Relaxed point defects in CuAsO2 (Pbcm)

Each is one defect in a periodic cell, named by the atoms that it adds and removes. Nearby atoms may have rearranged, and its site needn't be the most stable one. Unless it was free, the lattice is the bulk crystal's, which may come from another functional.

O in place of one As atom (As15Cu16O33, charge -3), loosely relaxed in r2SCAN+rVV10:
64
Lattice="-9.0159 0 -5.3793 -9.0159 0 5.3793 0 9.1625 -5.3793" pbc="T T T"
O -10.368 9.086 -9.563
O -10.501 6.858 -8.139
Cu -13.414 9.115 -7.991
O -10.529 4.655 -6.772
As -11.499 6.155 -6.783
As -6.831 5.934 -6.478
O -10.487 6.884 -5.452
O -5.843 7.122 -5.464
Cu -9.211 4.824 -5.404
O -14.953 6.738 -5.402
Cu -13.433 9.123 -5.37
Cu -13.564 4.677 -5.295
O -7.658 1.956 -5.149
Cu -5.3 3.629 -4.858
O -7.608 5.436 -4.68
O -3.505 4.54 -4.158
As -2.371 7.615 -4.171
O -6.539 2.462 -4.122
O -10.232 9.097 -4.058
As -11.14 3.222 -3.99
O -12.197 4.651 -4.011
As -11.316 7.677 -4.029
As -6.795 7.679 -4.033
O -14.712 8.952 -4.03
As -15.726 7.487 -3.939
O -5.693 9.114 -3.911
Cu -7.734 4.156 -3.348
Cu -9.098 0.111 -2.842
O -12.091 2.299 -2.722
O -3.108 2.365 -2.708
Cu -4.644 4.55 -2.681
Cu -0.147 4.615 -2.722
O -14.757 6.65 -2.733
O -10.396 6.833 -2.733
O -5.92 6.78 -2.69
Cu -8.902 9.091 -2.727
Cu -4.501 0.038 -2.625
Cu -13.47 4.865 -2.61
O -8.215 2.976 -1.955
O -7.798 0.3 -1.559
As -6.924 1.888 -1.491
As -2.151 1.637 -1.351
O -10.509 4.489 -1.408
As -11.377 5.97 -1.416
As -6.936 5.989 -1.379
O -7.607 9.114 -1.37
O -12.087 0.063 -1.322
O -3.175 0.176 -1.312
As -11.151 1.593 -1.334
O -5.86 4.555 -1.258
As -15.671 1.468 -1.182
O -14.711 4.593 -1.178
Cu -8.905 4.279 -0.381
Cu -8.978 0.119 -0.086
Cu -8.979 9.112 -0.08
Cu -4.482 0.042 0.028
O -12.191 2.269 0.005
O -3.036 2.444 0.005
O -10.41 6.774 -0.042
O -7.451 1.979 0.313
As -11.324 3.253 1.279
O -7.891 4.42 1.284
As -6.724 3.088 1.507
O -7.62 2.35 2.913

O in place of one As atom (As15Cu16O33, charge -2, atomic moments summing to 1 μB), loosely relaxed in r2SCAN+rVV10:
64
Lattice="-9.0159 0 -5.3793 -9.0159 0 5.3793 0 9.1625 -5.3793" pbc="T T T"
O -10.349 9.099 -9.566
O -10.495 6.871 -8.144
Cu -13.425 9.118 -7.997
O -10.558 4.661 -6.792
As -11.507 6.177 -6.799
As -6.825 5.956 -6.502
Cu -9.209 4.867 -5.474
O -10.485 6.878 -5.461
O -14.963 6.792 -5.385
O -5.844 7.089 -5.434
Cu -13.426 9.117 -5.351
Cu -13.549 4.62 -5.308
O -7.6 1.903 -5.134
Cu -5.224 3.684 -4.894
O -7.624 5.327 -4.676
O -6.531 2.557 -4.166
O -3.493 4.533 -4.151
As -2.352 7.627 -4.182
O -10.251 9.096 -4.06
As -11.161 3.2 -3.976
O -12.194 4.645 -4.013
As -11.318 7.665 -4.032
As -6.804 7.683 -4.025
O -14.718 8.991 -4.011
As -15.749 7.542 -3.913
O -5.719 9.116 -3.91
Cu -7.7 3.995 -3.419
Cu -9.092 0.12 -2.83
Cu -0.19 4.613 -2.751
O -12.122 2.298 -2.71
O -3.126 2.364 -2.696
Cu -4.635 4.566 -2.676
O -14.781 6.678 -2.717
O -10.382 6.827 -2.744
O -5.927 6.78 -2.682
Cu -8.911 9.089 -2.739
Cu -4.481 0.035 -2.624
Cu -13.475 4.883 -2.63
O -8.187 2.979 -1.929
O -7.8 0.294 -1.532
As -6.913 1.857 -1.412
O -10.491 4.48 -1.419
As -11.35 5.968 -1.419
O -7.608 9.119 -1.389
O -12.101 0.058 -1.323
O -3.175 0.167 -1.296
As -11.171 1.588 -1.329
As -2.164 1.635 -1.336
O -5.858 4.582 -1.259
As -6.902 6.04 -1.331
As -15.644 1.448 -1.218
O -14.729 4.601 -1.209
Cu -8.898 4.252 -0.392
Cu -9.007 0.102 -0.091
Cu -8.969 9.119 -0.09
Cu -4.503 0.045 0.028
O -12.211 2.263 0.017
O -3.061 2.436 0.017
O -10.388 6.779 -0.05
O -7.468 1.984 0.34
As -11.323 3.227 1.296
O -7.903 4.422 1.281
As -6.722 3.107 1.525
O -7.613 2.369 2.929

O in place of one As atom (As15Cu16O33, charge -4, atomic moments summing to 1 μB), loosely relaxed in r2SCAN+rVV10:
64
Lattice="-9.0159 0 -5.3793 -9.0159 0 5.3793 0 9.1625 -5.3793" pbc="T T T"
O -10.471 9.083 -9.511
Cu -9.012 4.795 -8.128
O -10.448 6.91 -8.068
O -10.33 4.677 -6.775
As -11.36 6.103 -6.695
As -6.918 5.669 -6.258
Cu -9.24 3.836 -5.385
Cu -13.496 4.675 -5.355
O -14.91 6.75 -5.427
O -10.389 6.902 -5.398
O -5.967 6.999 -5.372
Cu -13.636 9.111 -5.413
O -8.248 2.131 -5.197
O -7.701 5.106 -4.734
O -3.128 4.765 -4.072
As -2.392 7.561 -4.087
As -11.267 7.755 -4.064
O -14.887 8.909 -4.071
As -11.159 3.276 -3.96
O -12.232 4.684 -3.971
As -6.88 7.725 -4.021
As -15.711 7.333 -3.859
Cu -6.966 3.656 -3.783
O -5.865 2.209 -3.229
Cu -4.615 4.555 -2.96
Cu -9.084 0.166 -2.9
Cu -13.574 0.122 -2.67
Cu -4.63 0.198 -2.743
O -12.111 2.37 -2.668
O -14.606 6.645 -2.733
O -5.964 6.896 -2.683
O -10.399 6.995 -2.68
O -2.966 2.556 -2.647
Cu -13.548 4.876 -2.575
O -7.962 3.061 -2.135
O -7.697 0.386 -1.718
As -6.68 1.92 -1.626
O -10.399 4.573 -1.563
O -3.327 0.283 -1.387
O -5.697 4.619 -1.406
As -11.32 6.015 -1.405
As -6.837 5.987 -1.359
O -12.286 0.154 -1.315
As -11.239 1.609 -1.275
As -2.169 1.641 -1.308
As -16.033 1.693 -0.96
O -14.615 4.477 -1.001
Cu -9.182 3.531 -0.602
Cu -8.877 0.242 -0.191
Cu -4.656 0.192 -0.066
Cu -9.126 9.055 -0.098
O -10.395 6.807 -0.004
O -12.18 2.419 0.071
O -3.063 2.451 0.064
Cu -14.153 2.959 0.233
O -8.184 2.248 0.451
O -10.192 0.014 1.22
As -11.102 3.388 1.346
O -7.668 4.662 1.342
O -5.847 0.034 1.38
As -6.96 3.057 1.446
Cu -8.952 0.063 2.632
O -7.774 2.576 3.027
O -7.704 0.056 4.029

Cu in place of one O atom (As16Cu17O31, charge +1), loosely relaxed in r2SCAN+rVV10:
64
Lattice="-9.0159 0 -5.3793 -9.0159 0 5.3793 0 9.1625 -5.3793" pbc="T T T"
O -10.377 6.877 -8.089
Cu -9.053 4.448 -7.905
As -11.395 6.144 -6.774
O -10.475 4.603 -6.711
As -6.825 6.11 -6.749
Cu -8.445 2.529 -5.873
Cu -13.529 4.622 -5.361
O -10.391 6.766 -5.373
O -5.822 6.797 -5.402
O -14.838 6.91 -5.375
Cu -4.38 9.123 -5.414
Cu -4.705 4.41 -5.349
Cu -9.165 4.801 -5.315
As -6.9 3.255 -4.154
O -10.263 0.023 -4.073
O -3.317 4.499 -4.064
As -11.342 7.642 -4.065
As -6.746 7.627 -4.072
O -10.282 9.075 -4.11
O -5.734 9.098 -4.122
As -11.214 3.089 -4.007
O -12.239 4.54 -3.995
O -7.844 4.799 -3.963
As -15.781 7.665 -4.014
As -2.29 7.733 -4.035
O -14.785 9.146 -3.972
Cu -4.684 4.451 -2.756
Cu -8.981 9.005 -2.762
Cu -8.954 0.08 -2.743
O -12.135 2.249 -2.689
O -3.095 2.28 -2.688
O -7.683 2.434 -2.717
Cu -13.576 4.541 -2.673
O -14.846 6.83 -2.701
O -10.452 6.852 -2.689
O -5.813 6.868 -2.703
Cu -13.69 0.196 -2.587
Cu -9.067 4.698 -2.553
O -12.211 0.016 -1.367
O -7.632 0.122 -1.419
O -3.041 0.052 -1.356
As -15.674 1.229 -1.388
As -6.663 1.627 -1.441
O -14.954 4.557 -1.394
O -7.66 8.885 -1.425
As -11.182 1.474 -1.335
As -2.137 1.586 -1.328
O -5.85 4.639 -1.302
As -11.394 6.131 -1.296
As -6.799 6.153 -1.341
O -10.396 4.654 -1.236
Cu -8.967 0.024 -0.08
O -7.616 2.348 -0.072
Cu -8.968 9.103 -0.079
Cu -13.547 0.087 -0.01
O -12.164 2.219 0.013
O -3.117 2.293 0.013
O -10.391 6.955 -0.009
Cu -9.063 4.547 0.105
As -6.681 3.011 1.333
As -11.239 3.099 1.311
O -7.78 4.407 1.494
O -7.558 1.961 2.552
Cu -13.418 0.033 2.706

Cu in place of one O atom (As16Cu17O31, charge -1), loosely relaxed in r2SCAN+rVV10:
64
Lattice="-9.0159 0 -5.3793 -9.0159 0 5.3793 0 9.1625 -5.3793" pbc="T T T"
O -10.26 9.159 -9.468
O -10.374 6.931 -8.079
Cu -13.548 9.119 -7.866
As -11.407 6.185 -6.761
As -6.857 6.151 -6.799
O -10.436 4.675 -6.726
O -7.655 9.157 -6.695
O -12.257 9.129 -6.525
Cu -9.101 2.33 -6.312
Cu -9.1 4.655 -5.385
O -5.852 6.784 -5.426
O -14.7 6.929 -5.4
O -10.439 6.88 -5.386
Cu -8.978 9.126 -5.38
Cu -4.38 9.122 -5.415
Cu -4.763 4.55 -5.27
Cu -13.224 4.871 -5.101
As -6.759 3.027 -4.156
O -3.23 4.661 -4.186
O -7.798 4.587 -4.057
As -11.405 7.694 -4.052
As -2.29 7.711 -4.057
As -15.643 7.775 -4.113
O -10.345 9.131 -4.062
As -6.692 7.579 -4.012
O -5.6 8.97 -4.029
As -11.155 3.031 -3.825
O -12.067 4.551 -3.671
O -7.799 1.976 -2.933
Cu -8.975 0.025 -2.7
O -5.71 6.741 -2.736
O -14.838 6.883 -2.721
O -10.46 6.899 -2.706
Cu -9.046 9.032 -2.713
O -12.085 2.183 -2.55
Cu -5.141 3.435 -2.625
Cu -0.033 4.425 -2.604
Cu -8.979 4.642 -2.64
O -3.251 2.597 -2.526
Cu -13.56 4.464 -2.523
As -6.71 1.533 -1.57
O -7.658 8.958 -1.459
As -16.043 1.562 -1.429
O -15.014 4.582 -1.363
O -3.041 0.222 -1.325
O -10.302 4.656 -1.317
As -6.556 5.995 -1.323
As -11.341 6.106 -1.326
As -11.202 1.354 -1.16
As -2.305 1.821 -1.211
O -5.419 4.672 -1.127
O -7.576 2.549 -0.339
Cu -14.106 1.235 -0.249
Cu -8.954 9.027 -0.088
O -10.356 6.939 -0.029
O -12.234 2.195 0.138
Cu -9.043 4.531 0.068
O -3.243 2.411 0.18
As -6.607 3.054 1.131
O -14.59 0.02 1.339
As -11.292 3.238 1.342
O -7.747 4.419 1.431
O -7.357 1.793 2.116
Cu -13.311 0.031 2.675

Cu in place of one O atom (As16Cu17O31, charge -3), loosely relaxed in r2SCAN+rVV10:
64
Lattice="-9.0159 0 -5.3793 -9.0159 0 5.3793 0 9.1625 -5.3793" pbc="T T T"
O -10.301 7.012 -8.112
As -6.855 6.035 -6.793
As -11.288 6.205 -6.828
O -10.232 4.826 -6.666
O -3.188 8.345 -6.748
Cu -8.242 2.663 -5.797
O -5.887 6.795 -5.513
O -10.389 6.989 -5.452
O -14.91 7.128 -5.515
Cu -4.452 8.714 -5.47
Cu -13.325 4.671 -5.366
Cu -8.861 0.4 -5.278
Cu -4.639 4.638 -5.328
Cu -8.958 4.967 -5.264
Cu -8.969 9.136 -5.35
O -5.812 9.071 -4.191
As -6.934 7.671 -4.067
As -15.868 7.775 -4.108
As -11.42 7.75 -4.146
As -10.985 3.148 -3.969
As -6.792 3.193 -4.031
O -12.058 4.584 -4.033
O -3.269 4.702 -4.048
As -2.268 7.851 -4.03
O -10.245 0.128 -3.945
O -7.728 4.787 -3.819
O -15.006 6.8 -2.851
O -5.854 6.836 -2.826
O -10.477 6.948 -2.754
Cu -8.886 0.034 -2.657
O -7.728 2.231 -2.685
O -12.075 2.342 -2.738
O -3.185 2.459 -2.687
Cu -4.908 3.448 -2.701
Cu -13.393 4.642 -2.683
Cu -13.401 8.863 -2.651
Cu -13.798 0.216 -2.616
Cu -9.05 4.773 -2.515
O -7.855 8.565 -2.372
Cu -9.881 8.969 -2.085
As -16.049 0.722 -1.494
O -14.832 4.578 -1.458
O -12.308 0.146 -1.382
As -6.656 1.567 -1.381
As -6.715 6.072 -1.436
O -7.607 0.042 -1.284
As -11.228 1.561 -1.324
As -1.395 1.864 -1.323
O -5.623 4.696 -1.259
As -11.477 6.318 -1.317
O -10.355 4.8 -1.219
Cu -13.643 0.227 -0.021
O -7.559 2.342 -0.011
O -2.646 2.298 -0.028
O -12.196 2.385 -0.041
O -10.401 7.035 0.008
Cu -9.108 4.626 0.174
O -10.429 0.036 1.214
As -6.698 3.05 1.426
As -11.33 3.239 1.369
O -14.799 0.032 1.474
O -7.849 4.389 1.573
O -7.615 2.093 2.694
Cu -9.328 3.596 2.787

Cu in place of one O atom (As16Cu17O31, charge -2, atomic moments summing to 0.9 μB), loosely relaxed in r2SCAN+rVV10:
64
Lattice="-9.0159 0 -5.3793 -9.0159 0 5.3793 0 9.1625 -5.3793" pbc="T T T"
O -10.281 7.058 -8.095
As -6.863 6.04 -6.802
As -11.27 6.231 -6.825
O -10.223 4.839 -6.683
O -3.135 8.39 -6.749
Cu -8.222 2.732 -5.891
O -5.877 6.793 -5.516
O -14.918 7.098 -5.523
Cu -4.418 8.721 -5.47
Cu -13.393 4.657 -5.394
O -10.359 6.977 -5.43
Cu -8.831 0.49 -5.275
Cu -4.672 4.675 -5.299
Cu -8.955 5.013 -5.268
Cu -8.938 9.136 -5.319
O -5.789 9.059 -4.197
O -12.111 4.594 -4.065
As -11.391 7.749 -4.125
As -6.907 7.653 -4.093
As -15.853 7.765 -4.104
O -10.211 0.162 -3.96
As -11.012 3.182 -4.014
As -6.837 3.189 -4.016
O -3.326 4.654 -4
As -2.237 7.881 -4.034
O -7.752 4.769 -3.801
O -14.996 6.78 -2.854
O -12.056 2.34 -2.775
O -3.258 2.36 -2.756
O -5.858 6.813 -2.832
Cu -4.867 3.54 -2.658
Cu -13.41 4.629 -2.684
O -10.464 6.92 -2.738
Cu -8.889 0.044 -2.633
O -7.698 2.259 -2.647
Cu -13.379 8.874 -2.647
Cu -9.083 4.74 -2.498
O -7.862 8.55 -2.375
Cu -9.855 8.978 -2.043
As -16.035 0.682 -1.501
As -6.762 6.09 -1.451
O -12.288 0.144 -1.408
As -11.212 1.566 -1.361
As -1.487 1.875 -1.384
O -14.842 4.58 -1.446
O -7.596 0.05 -1.278
As -6.633 1.562 -1.334
O -5.707 4.669 -1.28
As -11.459 6.324 -1.292
O -10.379 4.788 -1.189
O -2.685 2.324 -0.075
O -12.209 2.394 -0.09
Cu -13.576 0.143 -0.017
O -7.551 2.311 0.041
O -10.369 7.049 0.014
Cu -9.138 4.621 0.205
O -10.384 0.027 1.265
As -11.368 3.199 1.333
O -14.766 0.01 1.457
As -6.689 3.063 1.46
O -7.877 4.369 1.597
Cu -4.746 0.15 2.744
Cu -9.395 3.585 2.746
O -7.589 2.114 2.769

Cu in place of one As atom (As15Cu17O32, charge -2), loosely relaxed in r2SCAN+rVV10:
64
Lattice="-9.0159 0 -5.3793 -9.0159 0 5.3793 0 9.1625 -5.3793" pbc="T T T"
O -10.306 9.057 -9.419
O -10.444 6.767 -8.086
Cu -13.467 9.146 -8.078
Cu -8.997 4.528 -7.983
As -6.791 6.18 -6.761
As -11.384 6.025 -6.714
O -7.605 9.09 -6.745
O -10.264 4.639 -6.596
Cu -8.966 0.073 -5.369
O -7.802 2.079 -5.404
Cu -13.543 4.574 -5.354
O -14.765 6.903 -5.357
O -10.511 6.914 -5.396
O -5.774 6.864 -5.42
Cu -8.894 9.04 -5.378
Cu -4.453 9.152 -5.376
Cu -4.93 4.271 -5.312
Cu -8.877 5.014 -5.322
Cu -7.196 3.42 -4.091
As -11.088 3.139 -4.04
O -3.536 4.364 -4.043
O -12.189 4.546 -4.04
O -7.601 5.32 -4.008
As -6.761 7.564 -4.034
As -2.339 7.622 -4.04
As -15.709 7.723 -4.036
As -11.397 7.755 -4.035
O -10.237 9.101 -4.036
O -5.75 9.081 -4.038
Cu -4.918 4.282 -2.764
Cu -8.974 0.066 -2.706
O -3.058 2.185 -2.693
O -12.001 2.312 -2.699
Cu -13.542 4.581 -2.726
Cu -8.873 4.962 -2.707
O -14.77 6.906 -2.711
O -10.514 6.904 -2.678
Cu -8.896 9.028 -2.696
Cu -4.437 0.127 -2.634
O -7.865 2.176 -2.639
O -5.772 6.87 -2.647
As -6.793 1.565 -1.455
O -14.949 4.613 -1.482
O -10.278 4.625 -1.452
O -12.107 0.036 -1.406
As -11.065 1.482 -1.38
As -11.388 6.019 -1.357
O -3.095 0.039 -1.291
As -15.767 1.514 -1.255
As -2.053 1.484 -1.319
As -6.791 6.182 -1.306
O -7.595 9.059 -1.344
O -5.933 4.612 -1.222
Cu -13.447 0.123 -0.057
Cu -9.005 4.529 -0.063
O -12.079 2.182 -0.007
O -7.728 2.181 0.041
O -2.987 2.315 -0.001
O -10.444 6.774 0.005
O -14.706 0.022 1.344
As -11.293 3.111 1.337
As -6.772 2.956 1.35
O -7.771 4.455 1.354
O -7.714 2.185 2.673

Cu in place of one As atom (As15Cu17O32, charge -1, atomic moments summing to 1 μB), loosely relaxed in r2SCAN+rVV10:
64
Lattice="-9.0159 0 -5.3793 -9.0159 0 5.3793 0 9.1625 -5.3793" pbc="T T T"
O -10.254 9.133 -9.467
O -10.371 6.855 -8.073
Cu -13.472 9.138 -8.069
Cu -8.997 4.533 -7.987
As -11.347 6.091 -6.745
As -6.813 6.129 -6.721
O -10.283 4.661 -6.632
O -7.686 1.856 -5.4
O -5.79 6.824 -5.391
O -10.424 6.859 -5.366
Cu -8.906 9.125 -5.409
Cu -4.79 4.343 -5.324
Cu -8.962 5.07 -5.264
O -14.809 6.851 -5.347
Cu -7.433 3.322 -4.294
O -10.247 9.108 -4.064
As -11.16 3.133 -4.025
O -3.417 4.414 -4.045
O -12.24 4.552 -4.024
As -6.748 7.595 -4.03
As -15.737 7.684 -4.022
As -11.359 7.721 -4.04
As -2.278 7.698 -4.03
O -14.673 9.102 -4.007
O -5.759 9.091 -4.048
O -7.699 5.119 -3.898
Cu -8.954 0.237 -2.738
O -7.923 2.199 -2.703
O -3.067 2.207 -2.683
O -12.072 2.299 -2.691
Cu -4.726 4.404 -2.714
Cu -13.574 4.558 -2.691
O -14.829 6.831 -2.689
O -10.486 6.898 -2.667
O -5.783 6.859 -2.662
Cu -8.908 9.039 -2.741
Cu -4.4 0.042 -2.624
Cu -8.981 4.837 -2.603
As -6.79 1.658 -1.492
O -7.55 8.997 -1.462
O -12.102 0.02 -1.395
O -7.597 0.033 -1.374
As -15.687 1.414 -1.362
As -11.114 1.503 -1.363
O -14.953 4.568 -1.401
O -3.084 0.04 -1.277
As -2.078 1.513 -1.31
O -10.384 4.631 -1.346
O -5.911 4.601 -1.286
As -11.404 6.098 -1.313
As -6.804 6.153 -1.327
Cu -17.898 0.029 -0.041
Cu -13.429 0.035 -0.037
Cu -4.457 0.017 0.001
O -12.123 2.19 0.008
O -7.718 2.284 -0.012
O -3.046 2.32 0
Cu -9.067 4.546 0.013
Cu -4.552 4.571 0.018
O -10.405 6.842 0.011
As -6.758 3.004 1.334
As -11.258 3.075 1.335
O -7.755 4.495 1.371
O -7.679 2.196 2.665

As in place of one O atom (As17Cu16O31, charge +1), loosely relaxed in r2SCAN+rVV10:
64
Lattice="-9.0159 0 -5.3793 -9.0159 0 5.3793 0 9.1625 -5.3793" pbc="T T T"
O -10.328 6.872 -8.076
O -10.316 4.549 -6.767
As -11.297 6.042 -6.777
As -6.826 6.091 -6.728
Cu -8.979 9.16 -5.451
As -8.327 2.286 -5.38
Cu -13.497 4.634 -5.37
Cu -9.008 4.675 -5.366
O -10.312 6.678 -5.362
O -5.849 6.844 -5.397
O -14.867 6.898 -5.364
Cu -13.528 9.129 -5.363
Cu -4.482 9.111 -5.394
As -11.313 7.568 -4.097
O -10.321 9.047 -4.143
O -5.813 9.098 -4.083
O -10.325 0.033 -4
As -11.249 3.059 -3.993
O -12.214 4.558 -4.009
O -3.205 4.562 -4.04
O -7.743 4.732 -3.96
As -6.793 7.614 -4.042
As -15.845 7.652 -4.034
As -2.29 7.702 -3.991
O -14.872 9.146 -4.034
As -6.676 3.228 -3.89
Cu -4.643 4.457 -2.777
Cu -8.986 9.022 -2.814
Cu -8.957 0.121 -2.726
O -12.219 2.26 -2.683
O -3.2 2.321 -2.7
Cu -13.516 4.606 -2.66
O -14.907 6.873 -2.691
O -10.384 6.866 -2.694
O -5.822 6.871 -2.69
Cu -13.524 9.14 -2.727
Cu -13.659 0.129 -2.605
Cu -8.99 4.719 -2.567
O -7.574 2.467 -2.509
As -15.689 1.352 -1.491
O -3.204 0.021 -1.381
O -7.646 0.079 -1.393
As -2.234 1.517 -1.392
O -14.868 4.599 -1.355
O -7.741 9.011 -1.42
O -12.217 0.014 -1.346
As -11.244 1.503 -1.335
As -6.604 1.535 -1.315
O -5.815 4.645 -1.301
As -6.794 6.129 -1.338
As -11.317 6.175 -1.288
O -10.325 4.695 -1.236
O -12.206 2.285 -0.002
O -7.571 2.285 0
O -3.124 2.288 -0.002
Cu -13.527 4.612 -0.025
O -10.318 7.073 -0.027
Cu -9.014 9.067 -0.02
Cu -8.979 4.585 0.068
As -6.599 3.043 1.307
As -11.246 3.073 1.327
O -7.64 4.5 1.384
O -7.567 2.122 2.511
Cu -8.95 4.457 2.718

As in place of one O atom (As17Cu16O31, charge +3), loosely relaxed in r2SCAN+rVV10:
64
Lattice="-9.0159 0 -5.3793 -9.0159 0 5.3793 0 9.1625 -5.3793" pbc="T T T"
O -10.186 9.109 -9.43
O -10.438 6.864 -8.088
Cu -8.884 9.109 -8.082
Cu -9.122 4.583 -7.891
O -10.623 4.589 -6.782
As -11.477 6.167 -6.782
As -6.807 6.289 -6.633
O -7.575 2.238 -5.395
Cu -4.553 4.56 -5.355
O -14.864 6.669 -5.36
O -10.447 6.757 -5.385
O -5.723 7.122 -5.418
Cu -17.908 9.135 -5.398
Cu -13.407 9.114 -5.373
Cu -8.967 9.139 -5.368
Cu -13.775 4.796 -5.338
Cu -9.583 4.526 -5.173
As -6.539 2.963 -4.094
As -11.425 3.093 -4.07
O -3.175 4.543 -4.098
As -15.754 7.577 -4.05
As -2.258 7.703 -4.086
O -14.749 9.042 -4.08
O -10.272 9.069 -4.051
O -12.483 4.497 -3.993
As -11.308 7.613 -4.02
As -6.67 7.865 -4.041
As -7.789 5.022 -3.932
O -12.176 2.083 -2.774
O -3.106 2.275 -2.76
Cu -4.471 4.567 -2.752
Cu -13.41 9.131 -2.772
Cu -13.365 0.204 -2.734
O -7.687 2.36 -2.703
O -14.817 6.751 -2.712
O -10.313 6.835 -2.717
Cu -8.919 9.066 -2.737
Cu -9.237 3.603 -2.602
Cu -13.737 4.703 -2.606
O -5.753 7.157 -2.637
O -5.843 4.688 -1.522
As -6.824 6.188 -1.501
O -3.095 0.036 -1.427
As -15.66 1.487 -1.386
As -11.119 1.499 -1.354
As -2.13 1.535 -1.428
As -11.225 6.037 -1.375
O -7.625 9.161 -1.385
O -12.094 0.012 -1.325
O -7.657 0.125 -1.297
As -6.713 1.634 -1.288
O -10.156 4.613 -1.271
O -14.962 4.713 -1.177
Cu -4.384 0.196 -0.052
O -12.079 2.313 -0.071
O -3.18 2.17 -0.02
O -7.671 2.474 0.003
O -10.338 6.836 -0.002
Cu -8.967 4.771 0.169
O -5.688 0.195 1.311
As -11.162 3.086 1.302
As -6.737 3.181 1.418
O -7.76 4.631 1.577
O -7.634 2.256 2.679

As in place of one O atom (As17Cu16O31, charge -1), loosely relaxed in r2SCAN+rVV10:
64
Lattice="-9.0159 0 -5.3793 -9.0159 0 5.3793 0 9.1625 -5.3793" pbc="T T T"
Cu -8.981 4.658 -8.077
O -10.408 6.939 -8.077
O -10.408 4.629 -6.86
As -11.387 6.118 -6.782
As -6.785 6.175 -6.662
O -7.701 9.154 -6.688
O -5.75 7.139 -5.465
O -7.597 2.172 -5.369
Cu -13.528 4.665 -5.37
O -10.455 6.843 -5.395
O -14.783 6.864 -5.363
Cu -9.022 9.053 -5.361
Cu -9.395 4.354 -5.264
Cu -4.523 4.544 -5.349
O -10.312 0.024 -4.035
As -6.535 2.896 -4.03
As -11.231 3.059 -4.038
O -12.222 4.541 -4.037
O -3.176 4.529 -4.038
As -7.621 5.029 -4.034
As -15.747 7.601 -4.034
As -11.394 7.613 -4.035
As -2.338 7.739 -4.037
As -6.731 7.761 -4.035
O -14.81 9.131 -4.035
O -10.359 9.066 -4.034
Cu -9.389 4.356 -2.803
Cu -13.472 0.027 -2.676
Cu -8.991 0.025 -2.688
O -7.603 2.185 -2.69
O -12.171 2.274 -2.677
O -3.092 2.276 -2.704
Cu -4.52 4.545 -2.724
Cu -13.526 4.672 -2.701
O -10.454 6.835 -2.679
O -14.783 6.862 -2.708
Cu -9.02 9.051 -2.708
O -5.746 7.136 -2.609
O -3.128 0.036 -1.369
As -15.698 1.461 -1.372
As -11.164 1.526 -1.35
O -5.784 4.684 -1.363
As -6.78 6.178 -1.408
O -7.698 9.153 -1.381
O -12.144 0.038 -1.325
As -6.686 1.463 -1.315
As -2.149 1.525 -1.344
O -14.802 4.681 -1.33
As -11.389 6.116 -1.291
O -10.407 4.629 -1.211
Cu -18.005 0.027 -0.001
Cu -13.481 0.027 0.01
Cu -4.457 0.024 -0.017
O -12.11 2.275 0.009
O -7.648 2.291 0
O -3.157 2.271 -0.016
Cu -8.98 4.659 0.007
O -10.409 6.944 0.001
O -5.772 0.13 1.345
As -11.161 3.073 1.341
As -6.688 3.053 1.349
O -7.662 4.55 1.345
Cu -13.482 0.027 2.678
O -7.647 2.295 2.699

As in place of one O atom (As17Cu16O31, charge -3), loosely relaxed in r2SCAN+rVV10:
64
Lattice="-9.0159 0 -5.3793 -9.0159 0 5.3793 0 9.1625 -5.3793" pbc="T T T"
O -10.3 9.038 -9.328
O -10.416 6.759 -8.086
O -12.366 9.155 -6.855
O -10.392 4.606 -6.735
As -11.416 6.069 -6.728
As -6.602 5.992 -6.6
Cu -9.053 4.592 -5.398
O -10.447 6.862 -5.404
O -5.675 6.926 -5.368
As -8.461 1.937 -5.307
O -14.859 6.704 -5.342
Cu -4.219 9.119 -5.348
Cu -17.546 8.71 -5.118
O -12.116 4.545 -4.115
O -3.22 4.516 -4.134
O -7.66 4.746 -4.101
As -11.378 7.756 -4.104
As -11.13 3.064 -3.997
As -6.772 3.164 -4.048
As -15.69 7.556 -3.996
As -6.577 7.742 -4.001
As -2.376 7.668 -3.973
O -10.225 9.097 -4.018
O -5.487 9.124 -4.004
O -14.646 8.989 -3.9
Cu -4.649 4.358 -2.903
Cu -8.641 8.642 -2.823
Cu -8.91 0.052 -2.665
O -12.214 2.281 -2.744
O -3.003 2.304 -2.734
Cu -13.328 4.687 -2.692
Cu -0.054 4.701 -2.744
Cu -8.935 4.879 -2.678
O -14.755 6.726 -2.654
O -5.798 6.813 -2.675
O -10.561 6.882 -2.735
Cu -13.308 9.054 -2.653
O -7.577 2.613 -2.498
Cu -14.109 0.679 -2.097
O -2.977 0.026 -1.36
As -11.312 1.339 -1.429
As -1.999 1.52 -1.439
O -5.684 4.447 -1.38
O -10.389 4.692 -1.408
As -11.477 6.101 -1.364
As -6.93 6.133 -1.376
O -7.621 0.278 -1.289
As -6.593 1.759 -1.252
O -14.54 4.603 -1.258
O -7.931 7.682 -1.272
Cu -4.335 4.586 -0.152
Cu -9.043 4.931 -0.075
Cu -8.939 0.12 0.025
Cu -15.073 1.003 0.02
O -12.126 2.294 -0.041
O -2.916 2.266 -0.045
Cu -13.885 3.263 0.029
O -10.527 6.848 0.014
O -7.507 2.489 0.125
As -11.143 3.162 1.273
As -6.61 3.561 1.296
O -7.721 4.962 1.261
O -7.568 3.007 2.695
As -7.347 1.304 3.4
